Relaxed structures from a DFT study of Te on As's site at the As core of the 30° Shockley partial in GaAs (F-43m)

They can include metastable forms and reference structures, such as a clean host or a free molecule. Learned potentials proposed many of the starting structures, and made any amorphous part.

The defect in the dipole's cell (As287Ga288Te, charge +1), relaxed in r2SCAN:
576
Lattice="21.4436 -19.6645 0.9696 20.3312 19.6645 -0.8532 0 0 16.0337" pbc="T T T"
As 12.496 9.405 -0.363
Ga 28.733 10.253 -0.284
As 17.194 6.131 -0.188
As 24.157 6.13 -0.155
Ga 19.514 6.941 -0.155
Ga 26.463 6.95 -0.205
As 19.491 9.398 -0.169
As 26.435 9.405 -0.21
Ga 14.829 10.212 -0.237
Ga 21.808 10.212 -0.162
As 14.855 12.674 -0.208
Ga 24.13 13.49 -0.151
Ga 17.257 3.675 -0.12
Ga 24.224 3.676 -0.099
As 21.816 12.67 -0.126
Ga 17.185 13.484 -0.137
As 24.169 15.947 -0.076
As 17.25 15.942 -0.046
Ga 19.579 16.775 -0.021
Ga 15.107 0.409 0.069
Ga 26.867 -2.859 0.237
As 12.812 -0.427 0.16
Ga 12.948 -2.881 0.273
As 31.644 -3.589 0.395
Ga 10.693 -6.146 0.488
Ga 31.626 -6.072 0.494
As 10.661 -3.691 0.522
As 8.391 -6.971 0.601
Ga 6.154 -2.902 0.731
Ga 33.997 -2.813 0.861
As 6.305 -0.44 0.903
Ga 4.022 0.424 0.967
As 41.202 -0.426 1.111
Ga 38.919 0.413 1.172
As 4.235 2.881 1.203
As 34.161 -0.372 1.291
Ga 6.586 3.699 1.278
As 6.642 6.155 1.367
Ga 34.491 3.746 1.509
As 34.533 6.187 1.542
Ga 8.99 6.93 1.55
Ga 11.33 10.252 1.614
As 11.394 2.793 1.683
As 32.193 2.993 1.679
As 13.681 6.116 1.719
Ga 29.913 7.006 1.673
As 29.894 9.446 1.694
Ga 13.72 3.651 1.797
As 27.626 6.14 1.79
Ga 16.008 6.936 1.801
Ga 22.994 6.94 1.85
As 15.998 9.397 1.78
As 22.965 9.395 1.839
Ga 18.323 10.21 1.832
Ga 25.275 10.212 1.804
As 25.271 12.664 1.841
As 18.436 2.857 1.905
As 25.387 2.858 1.909
Ga 20.747 3.671 1.916
Ga 27.684 3.683 1.851
As 20.682 6.126 1.857
As 18.341 12.67 1.87
Ga 20.662 13.489 1.887
As 23.227 -0.418 2.044
As 30.046 -0.411 1.953
Ga 18.578 0.406 2.044
Ga 25.527 0.404 2.008
As 20.718 15.947 1.973
Ga 23.038 16.782 1.954
As 16.284 -0.417 2.078
Ga 11.539 0.359 2.129
As 18.728 -16.788 2.214
Ga 21.041 -15.956 2.177
As 21.051 -3.684 2.186
Ga 16.398 -2.87 2.202
Ga 23.363 -2.871 2.19
As 21.111 -13.501 2.257
Ga 16.503 -12.668 2.315
Ga 23.432 -12.681 2.265
As 16.51 -10.219 2.337
As 23.456 -10.225 2.292
Ga 18.819 -9.405 2.293
Ga 25.782 -9.415 2.334
As 18.797 -6.952 2.272
As 25.774 -6.957 2.306
Ga 14.156 -6.144 2.34
Ga 21.109 -6.139 2.257
As 14.101 -3.693 2.285
As 28.057 -3.681 2.283
Ga 30.376 -2.824 2.321
Ga 11.876 -9.417 2.448
Ga 28.099 -6.138 2.377
Ga 32.168 0.653 2.384
As 30.453 -10.258 2.479
As 11.856 -6.972 2.466
As 32.794 -6.936 2.534
Ga 7.244 -6.18 2.634
Ga 9.529 -2.854 2.587
As 7.257 -3.741 2.711
Ga 35.134 -6.154 2.754
As 35.189 -3.694 2.845
Ga 37.542 -2.894 2.934
Ga 7.489 0.415 2.92
As 2.854 -0.415 2.957
Ga 0.564 0.42 3.022
As 37.782 -0.44 3.156
As 9.629 -0.549 3.277
Ga 35.499 0.362 3.26
As 7.751 2.857 3.285
As 35.618 2.85 3.465
Ga 10.136 3.587 3.603
As 10.157 6.074 3.59
Ga 33.382 6.998 3.558
As 12.494 9.402 3.646
Ga 31.088 3.851 3.692
As 31.054 6.265 3.681
Ga 12.486 6.925 3.695
Ga 28.738 10.225 3.723
As 14.933 2.837 3.836
As 28.846 2.862 3.843
As 17.19 6.125 3.819
Ga 26.466 6.949 3.8
As 19.489 9.394 3.839
As 26.433 9.399 3.797
Ga 14.824 10.215 3.772
Ga 21.805 10.21 3.846
As 14.846 12.68 3.803
As 21.921 2.854 3.93
Ga 17.248 3.669 3.887
Ga 24.223 3.671 3.907
As 24.16 6.126 3.851
Ga 19.51 6.937 3.853
As 21.813 12.668 3.882
Ga 17.177 13.486 3.875
Ga 24.126 13.49 3.858
As 24.166 15.948 3.94
As 19.767 -0.416 4.049
Ga 22.062 0.401 4.035
Ga 28.92 0.38 3.978
As 17.235 15.945 3.973
Ga 19.564 16.776 3.989
As 12.844 -0.437 4.145
As 26.636 -0.422 4.054
Ga 15.127 0.387 4.083
As 22.186 -16.782 4.175
Ga 17.577 -15.964 4.232
Ga 24.518 -15.955 4.184
As 17.578 -3.689 4.204
As 24.539 -3.691 4.217
Ga 19.88 -2.869 4.177
As 17.645 -13.506 4.303
As 24.59 -13.498 4.269
Ga 19.955 -12.683 4.267
Ga 26.924 -12.684 4.335
As 19.974 -10.227 4.294
Ga 15.352 -9.408 4.348
Ga 22.291 -9.411 4.292
As 15.33 -6.961 4.33
As 22.275 -6.955 4.27
Ga 17.634 -6.141 4.274
Ga 24.595 -6.146 4.295
Ga 12.948 -2.885 4.305
Ga 26.857 -2.868 4.252
As 13.049 -10.23 4.426
As 26.955 -10.222 4.353
As 29.301 -6.935 4.408
As 31.659 -3.587 4.399
Ga 29.29 -9.41 4.459
Ga 10.714 -6.205 4.513
Ga 31.631 -6.071 4.5
As 10.683 -3.776 4.53
As 8.399 -6.999 4.612
Ga 6.143 -2.874 4.74
Ga 34.036 -2.85 4.854
As 6.263 -0.409 4.888
Ga 32.249 0.649 4.867
Ga 3.994 0.428 4.991
As 41.16 -0.421 5.123
Ga 38.868 0.414 5.205
As 4.226 2.883 5.219
As 34.37 -0.437 5.286
Ga 6.582 3.692 5.281
As 6.639 6.15 5.38
Ga 34.511 3.75 5.482
As 34.54 6.188 5.541
As 32.228 2.973 5.643
Ga 8.986 6.928 5.557
Ga 11.328 10.251 5.622
As 11.376 2.765 5.683
As 13.674 6.1 5.725
Ga 29.907 7.004 5.715
As 29.895 9.438 5.718
Ga 13.711 3.63 5.798
Ga 27.676 3.684 5.83
As 27.62 6.138 5.799
Ga 16.003 6.927 5.807
As 15.994 9.389 5.785
As 22.961 9.39 5.846
Ga 18.319 10.202 5.839
Ga 25.271 10.201 5.812
As 25.261 12.651 5.848
As 18.444 2.856 5.908
As 25.381 2.856 5.918
Ga 20.752 3.671 5.923
As 20.683 6.125 5.863
Ga 22.995 6.936 5.855
As 18.338 12.662 5.875
Ga 20.656 13.483 5.893
As 30.242 -0.354 5.951
Ga 18.622 0.406 6.044
Ga 25.492 0.401 6.043
As 20.705 15.941 5.978
Ga 23.019 16.779 5.957
As 16.344 -0.427 6.066
As 23.205 -0.422 6.064
As 18.715 -16.787 6.226
Ga 21.032 -15.955 6.188
As 21.048 -3.687 6.196
Ga 16.425 -2.879 6.208
Ga 23.359 -2.874 6.2
Ga 11.617 0.336 6.154
As 21.106 -13.499 6.266
Ga 16.508 -12.667 6.319
Ga 23.429 -12.678 6.273
As 16.511 -10.219 6.344
As 23.456 -10.221 6.301
Ga 18.819 -9.405 6.301
Ga 25.784 -9.407 6.346
As 18.797 -6.954 6.281
As 25.781 -6.947 6.316
Ga 14.176 -6.169 6.347
Ga 21.108 -6.14 6.266
As 14.138 -3.721 6.28
As 28.079 -3.66 6.289
Ga 30.404 -2.788 6.32
Ga 28.11 -6.124 6.385
As 30.451 -10.259 6.49
Ga 11.893 -9.473 6.455
As 11.894 -7.047 6.46
As 32.789 -6.936 6.544
Ga 7.234 -6.203 6.631
Ga 9.549 -3.026 6.595
As 7.233 -3.764 6.712
Ga 35.127 -6.153 6.773
As 35.172 -3.692 6.879
Ga 37.519 -2.881 6.952
As 2.809 -0.418 6.955
Ga 0.539 0.426 7.019
Ga 7.337 0.413 6.951
As 9.521 -0.63 7.212
As 37.696 -0.419 7.2
Ga 35.401 0.443 7.342
As 7.754 2.839 7.292
As 35.595 2.902 7.486
Ga 10.151 3.581 7.61
As 10.155 6.068 7.596
Ga 33.385 6.968 7.572
Ga 31.088 3.725 7.681
As 31.074 6.174 7.682
Ga 12.487 6.922 7.699
As 12.493 9.399 7.651
Ga 28.729 10.229 7.732
As 14.949 2.843 7.836
As 28.816 2.882 7.843
As 17.195 6.128 7.826
Ga 26.462 6.94 7.811
As 19.488 9.394 7.847
As 26.431 9.391 7.806
Ga 14.825 10.208 7.778
As 14.85 12.671 7.808
Ga 29.001 0.437 7.916
As 21.922 2.853 7.94
Ga 17.261 3.674 7.889
Ga 24.225 3.673 7.917
As 24.155 6.126 7.861
Ga 19.514 6.939 7.86
Ga 21.804 10.207 7.854
As 21.806 12.664 7.891
Ga 17.179 13.481 7.879
Ga 24.118 13.482 7.864
As 24.142 15.937 7.942
As 26.701 -0.41 8.034
Ga 15.205 0.401 8.05
As 17.239 15.94 7.97
Ga 19.564 16.774 7.994
As 12.956 -0.463 8.098
As 19.766 -0.418 8.071
Ga 22.056 0.4 8.057
As 22.18 -16.78 8.183
Ga 17.573 -15.956 8.246
Ga 24.511 -15.947 8.192
As 17.585 -3.695 8.22
As 24.545 -3.683 8.225
Ga 19.885 -2.871 8.191
As 17.64 -13.499 8.316
As 24.586 -13.493 8.279
Ga 19.952 -12.68 8.277
Ga 26.923 -12.69 8.346
As 19.973 -10.223 8.304
Ga 22.29 -9.407 8.301
As 15.335 -6.973 8.346
As 22.277 -6.951 8.279
Ga 17.638 -6.147 8.288
Ga 24.598 -6.14 8.303
Ga 12.992 -2.919 8.289
Ga 26.865 -2.86 8.254
As 13.051 -10.259 8.447
As 26.954 -10.226 8.364
Ga 15.351 -9.422 8.361
As 29.297 -6.937 8.418
As 31.644 -3.588 8.412
Ga 29.288 -9.411 8.467
Ga 10.739 -6.309 8.483
Ga 31.625 -6.071 8.51
As 10.761 -3.903 8.486
As 8.396 -7.001 8.613
Ga 6.112 -2.895 8.737
Ga 33.997 -2.812 8.877
As 6.139 -0.425 8.9
Ga 3.898 0.443 8.993
As 41.173 -0.425 9.124
Ga 38.897 0.415 9.187
As 4.217 2.886 9.226
As 34.165 -0.37 9.308
Ga 6.591 3.671 9.292
As 6.64 6.134 9.391
Ga 34.491 3.745 9.532
As 34.532 6.185 9.57
Ga 8.987 6.921 9.565
Ga 11.329 10.249 9.629
As 11.433 2.798 9.68
As 32.192 2.992 9.699
As 13.691 6.124 9.729
Ga 29.912 6.994 9.691
As 29.898 9.431 9.71
As 9.572 -0.632 9.78
Ga 13.75 3.665 9.802
As 27.624 6.134 9.808
Ga 16.017 6.941 9.815
As 16 9.399 9.795
Ga 18.323 10.21 9.849
Ga 25.275 10.207 9.818
As 25.269 12.659 9.85
As 18.444 2.858 9.916
As 25.385 2.856 9.928
Ga 20.752 3.673 9.931
Ga 27.683 3.678 9.869
As 20.684 6.127 9.872
Ga 22.995 6.939 9.865
As 22.964 9.393 9.854
As 18.336 12.668 9.886
Ga 20.654 13.485 9.903
As 30.046 -0.411 9.972
Ga 11.771 0.378 10.044
Ga 25.525 0.402 10.03
As 20.699 15.942 9.99
Ga 23.012 16.776 9.966
As 16.337 -0.423 10.079
As 23.225 -0.418 10.07
Ga 18.615 0.408 10.061
As 18.718 -16.787 10.232
Ga 21.03 -15.951 10.195
As 21.052 -3.684 10.209
Ga 16.429 -2.877 10.219
Ga 23.364 -2.871 10.21
As 21.105 -13.497 10.275
Ga 16.502 -12.67 10.336
Ga 23.425 -12.677 10.283
As 23.453 -10.221 10.31
Ga 18.818 -9.406 10.314
As 18.798 -6.953 10.296
As 25.772 -6.954 10.325
Ga 21.109 -6.139 10.278
As 14.141 -3.718 10.296
As 28.055 -3.68 10.301
Ga 30.375 -2.824 10.339
As 16.509 -10.221 10.361
Ga 25.779 -9.412 10.354
Ga 14.176 -6.169 10.356
Ga 28.098 -6.137 10.395
Ga 9.573 -3.019 10.423
Ga 32.17 0.653 10.404
As 30.451 -10.264 10.496
Ga 11.895 -9.477 10.471
As 11.895 -7.05 10.478
As 32.793 -6.938 10.55
Ga 7.243 -6.188 10.636
As 7.254 -3.743 10.698
Ga 35.132 -6.155 10.771
Ga 7.478 0.387 10.818
As 35.187 -3.695 10.863
Ga 37.539 -2.894 10.954
As 2.772 -0.421 10.973
Ga 0.504 0.426 11.046
As 37.78 -0.441 11.18
Ga 35.498 0.362 11.283
As 7.807 2.812 11.289
As 35.616 2.849 11.488
Ga 10.188 3.582 11.611
As 10.168 6.069 11.601
Ga 33.381 7 11.593
Ga 31.088 3.851 11.712
As 31.054 6.265 11.703
Ga 12.496 6.931 11.706
As 12.496 9.406 11.66
Ga 28.739 10.224 11.734
As 14.949 2.855 11.848
As 17.198 6.132 11.835
Ga 26.466 6.949 11.817
As 26.434 9.4 11.812
Ga 14.827 10.218 11.787
As 14.847 12.683 11.82
As 21.918 2.855 11.949
As 28.846 2.862 11.862
Ga 17.264 3.677 11.9
Ga 24.221 3.671 11.926
As 24.16 6.126 11.869
Ga 19.516 6.941 11.869
As 19.492 9.397 11.855
Ga 21.808 10.211 11.862
As 21.814 12.669 11.896
Ga 17.178 13.487 11.894
Ga 24.127 13.488 11.867
As 24.164 15.946 11.941
Ga 15.162 0.407 12.046
Ga 28.92 0.38 11.997
As 17.235 15.945 11.992
Ga 19.562 16.776 12.011
As 12.889 -0.442 12.094
As 19.758 -0.414 12.086
As 26.635 -0.421 12.074
Ga 22.056 0.402 12.063
As 22.173 -16.78 12.192
Ga 24.506 -15.946 12.199
As 17.579 -3.685 12.236
As 24.538 -3.69 12.237
Ga 19.881 -2.867 12.202
Ga 17.574 -15.964 12.253
As 17.643 -13.506 12.325
As 24.584 -13.492 12.287
Ga 19.953 -12.683 12.288
As 19.973 -10.226 12.315
Ga 22.289 -9.41 12.312
As 22.274 -6.954 12.291
Ga 17.634 -6.139 12.3
Ga 24.594 -6.144 12.314
Ga 12.974 -2.901 12.289
Ga 26.856 -2.867 12.271
Ga 26.922 -12.69 12.351
As 26.955 -10.226 12.369
Ga 15.351 -9.408 12.374
As 15.329 -6.959 12.363
As 29.301 -6.937 12.424
As 10.706 -3.793 12.441
As 31.659 -3.588 12.417
As 13.048 -10.227 12.475
Ga 29.29 -9.412 12.474
Ga 10.722 -6.228 12.466
Ga 31.63 -6.072 12.517
As 8.4 -6.998 12.615
Ga 6.138 -2.875 12.733
As 6.237 -0.401 12.84
Ga 34.035 -2.852 12.873
Ga 32.25 0.649 12.887
Ga 3.962 0.432 12.952
As 41.154 -0.423 13.163
Ga 38.864 0.412 13.236
As 4.229 2.88 13.221
As 34.37 -0.439 13.307
Ga 6.598 3.665 13.278
As 6.647 6.131 13.385
Ga 34.51 3.751 13.506
As 34.54 6.19 13.57
Ga 8.991 6.921 13.569
Ga 11.329 10.249 13.639
As 11.443 2.837 13.708
As 32.228 2.973 13.662
As 13.696 6.141 13.741
Ga 29.908 7.016 13.733
As 29.893 9.454 13.736
Te 9.481 -0.556 13.82
Ga 13.761 3.687 13.818
Ga 27.676 3.689 13.848
As 27.622 6.145 13.817
Ga 16.023 6.949 13.824
As 16.005 9.406 13.802
Ga 25.273 10.204 13.828
As 18.438 2.859 13.929
As 25.38 2.859 13.936
Ga 20.749 3.671 13.942
As 20.683 6.125 13.881
Ga 22.995 6.938 13.872
As 22.963 9.392 13.863
Ga 18.329 10.213 13.856
As 18.347 12.67 13.892
As 25.261 12.654 13.859
Ga 20.666 13.489 13.91
As 30.243 -0.355 13.968
As 20.722 15.947 13.994
Ga 23.041 16.783 13.971
As 16.275 -0.412 14.101
As 23.202 -0.421 14.088
Ga 11.851 0.445 14.111
Ga 18.576 0.407 14.072
Ga 25.49 0.404 14.063
As 18.714 -16.789 14.245
Ga 21.03 -15.955 14.208
As 21.046 -3.685 14.219
Ga 16.408 -2.864 14.229
Ga 23.358 -2.872 14.221
As 21.106 -13.5 14.285
Ga 16.508 -12.665 14.341
Ga 23.428 -12.678 14.293
As 23.457 -10.221 14.319
Ga 18.819 -9.404 14.322
As 18.796 -6.951 14.305
As 25.782 -6.947 14.332
Ga 21.107 -6.139 14.287
As 14.113 -3.695 14.307
As 28.08 -3.661 14.306
Ga 30.404 -2.788 14.337
As 16.51 -10.216 14.369
Ga 25.784 -9.407 14.361
Ga 14.158 -6.149 14.367
Ga 28.111 -6.124 14.401
As 30.453 -10.265 14.503
Ga 11.875 -9.412 14.486
As 11.853 -6.964 14.496
Ga 9.551 -3.084 14.495
As 32.79 -6.938 14.561
Ga 7.234 -6.204 14.64
As 7.23 -3.762 14.705
Ga 35.129 -6.154 14.791
As 35.174 -3.693 14.898
Ga 7.332 0.468 14.932
Ga 37.522 -2.882 14.973
As 2.865 -0.416 14.973
Ga 0.578 0.421 15.042
As 37.698 -0.421 15.229
As 7.773 2.865 15.313
Ga 35.403 0.44 15.364
As 35.599 2.898 15.505
Ga 10.176 3.591 15.645
As 10.16 6.076 15.612
Ga 33.377 6.992 15.589
Ga 31.089 3.732 15.698
As 31.073 6.183 15.699
Ga 12.492 6.929 15.721
Ga 29.003 0.44 15.931
As 14.939 2.857 15.865
As 28.817 2.886 15.859
As 26.704 -0.409 16.049
As 21.919 2.856 15.959
As 19.742 -0.415 16.089
Ga 22.039 0.402 16.074
As 22.191 -16.782 16.196
Ga 24.522 -15.953 16.205
As 17.567 -3.685 16.239
As 24.547 -3.684 16.241
Ga 19.871 -2.868 16.208
Ga 17.576 -15.958 16.266
As 17.644 -13.501 16.333
As 24.592 -13.498 16.293
Ga 19.955 -12.681 16.296
As 19.976 -10.225 16.321
Ga 22.293 -9.408 16.319
As 22.279 -6.952 16.296
Ga 17.626 -6.139 16.304
Ga 24.6 -6.14 16.319
Ga 26.928 -12.692 16.351
As 26.956 -10.228 16.374
Ga 15.345 -9.407 16.379
As 15.319 -6.956 16.366
As 29.299 -6.938 16.433
As 13.038 -10.225 16.467
Ga 29.29 -9.413 16.481
